Relaxed structures: monolayer ZrSe2 on Cd(0001)

The learned potential PET-MAD placed the sheet on the contact. DFT then relaxed the sheet and the contact's outer planes.

The sheet on a slab of the contact (Cd48Se14Zr7), relaxed in r2SCAN+rVV10:
69
Lattice="-1.8962 9.8527 0 -7.5846 -6.5685 0 0 0 29.2057" pbc="T T F"
Cd -6.32 -5.474 7.19
Cd -5.372 -2.737 7.19
Cd -2.528 -2.189 7.19
Cd -7.269 -0.547 7.19
Cd -4.424 0 7.19
Cd -1.58 0.547 7.19
Cd -6.321 2.189 7.19
Cd -3.476 2.737 7.19
Cd -0.632 3.284 7.19
Cd -5.372 4.926 7.19
Cd -2.528 5.474 7.19
Cd -1.58 8.211 7.19
Cd -6.637 -3.832 10.073
Cd -3.792 -3.284 10.073
Cd -5.689 -1.095 10.073
Cd -2.844 -0.547 10.073
Cd 0 0 10.073
Cd -7.585 1.095 10.073
Cd -4.74 1.642 10.073
Cd -1.896 2.189 10.073
Cd -6.636 3.832 10.073
Cd -3.792 4.379 10.073
Cd -0.948 4.926 10.073
Cd -2.844 7.116 10.073
Cd -6.32 -5.474 12.872
Cd -5.372 -2.737 12.872
Cd -2.528 -2.189 12.872
Cd -7.269 -0.547 12.872
Cd -4.424 0 12.872
Cd -1.58 0.547 12.872
Cd -6.321 2.189 12.872
Cd -3.476 2.737 12.872
Cd -0.632 3.284 12.872
Cd -5.372 4.926 12.872
Cd -2.528 5.474 12.872
Cd -1.58 8.211 12.872
Cd -7.581 -6.567 15.692
Cd -7.573 1.087 15.723
Cd -1.894 2.188 15.677
Cd -3.8 4.385 15.692
Cd -8.526 -1.645 15.799
Cd -4.73 1.635 15.817
Cd -6.641 3.835 15.844
Cd -2.848 7.115 15.81
Cd -6.649 -3.837 16.063
Cd -5.687 -1.093 16.14
Cd -2.829 -0.542 16.057
Cd -5.684 6.565 16.144
Se -7.54 -3.826 18.947
Se -1.901 -0.546 18.942
Se -3.772 2.743 18.914
Se -7.55 2.757 18.924
Se -1.863 6.021 18.918
Se -5.658 -0.558 18.979
Se -5.666 6.049 18.981
Zr -1.883 1.65 20.526
Zr -5.662 1.668 20.539
Zr -3.751 4.926 20.531
Zr -1.862 8.213 20.52
Zr -7.568 -1.634 20.562
Zr -3.762 -1.633 20.611
Zr -7.566 4.923 20.572
Se -7.574 -6.025 22.087
Se -5.675 -2.735 22.126
Se -7.562 0.565 22.09
Se -3.767 0.578 22.109
Se -5.651 3.841 22.1
Se -1.875 3.829 22.096
Se -3.741 7.114 22.101

The sheet on a slab of the contact (Cd60Se14Zr7), relaxed in r2SCAN+rVV10:
81
Lattice="-1.8962 9.8527 0 -7.5846 -6.5685 0 0 0 32.1932" pbc="T T F"
Cd -6.637 -3.832 7.366
Cd -3.792 -3.284 7.366
Cd -5.689 -1.095 7.366
Cd -2.844 -0.547 7.366
Cd 0 0 7.366
Cd -7.585 1.095 7.366
Cd -4.74 1.642 7.366
Cd -1.896 2.189 7.366
Cd -6.636 3.832 7.366
Cd -3.792 4.379 7.366
Cd -0.948 4.926 7.366
Cd -2.844 7.116 7.366
Cd -6.32 -5.474 10.182
Cd -5.372 -2.737 10.182
Cd -2.528 -2.189 10.182
Cd -7.269 -0.547 10.182
Cd -4.424 0 10.182
Cd -1.58 0.547 10.182
Cd -6.321 2.189 10.182
Cd -3.476 2.737 10.182
Cd -0.632 3.284 10.182
Cd -5.372 4.926 10.182
Cd -2.528 5.474 10.182
Cd -1.58 8.211 10.182
Cd -6.637 -3.832 12.998
Cd -3.792 -3.284 12.998
Cd -5.689 -1.095 12.998
Cd -2.844 -0.547 12.998
Cd 0 0 12.998
Cd -7.585 1.095 12.998
Cd -4.74 1.642 12.998
Cd -1.896 2.189 12.998
Cd -6.636 3.832 12.998
Cd -3.792 4.379 12.998
Cd -0.948 4.926 12.998
Cd -2.844 7.116 12.998
Cd -6.32 -5.474 15.826
Cd -5.372 -2.737 15.826
Cd -2.528 -2.189 15.826
Cd -7.269 -0.547 15.826
Cd -4.424 0 15.826
Cd -1.58 0.547 15.826
Cd -6.321 2.189 15.826
Cd -3.476 2.737 15.826
Cd -0.632 3.284 15.826
Cd -5.372 4.926 15.826
Cd -2.528 5.474 15.826
Cd -1.58 8.211 15.826
Cd -1.893 2.186 18.59
Cd -9.476 3.286 18.593
Cd -3.796 4.382 18.639
Cd -8.523 -1.645 18.692
Cd -7.573 1.09 18.657
Cd -4.73 1.636 18.721
Cd -6.639 3.838 18.721
Cd -2.845 7.114 18.712
Cd -6.649 -3.839 18.983
Cd -5.686 -1.094 19.01
Cd -2.825 -0.542 18.97
Cd -5.683 6.564 19.018
Se -7.538 -3.826 21.824
Se -1.901 -0.547 21.82
Se -3.772 2.741 21.791
Se -7.55 2.753 21.8
Se -1.864 6.021 21.795
Se -5.657 -0.561 21.854
Se -5.666 6.048 21.856
Zr -7.567 -1.634 23.444
Zr -1.882 1.65 23.408
Zr -5.662 1.667 23.419
Zr -3.75 4.925 23.413
Zr -1.861 8.211 23.401
Zr -3.763 -1.635 23.492
Zr -7.565 4.92 23.453
Se -7.574 -6.026 24.967
Se -5.675 -2.737 25.005
Se -7.561 0.564 24.972
Se -3.767 0.577 24.989
Se -5.651 3.839 24.981
Se -1.874 3.828 24.977
Se -3.74 7.112 24.981
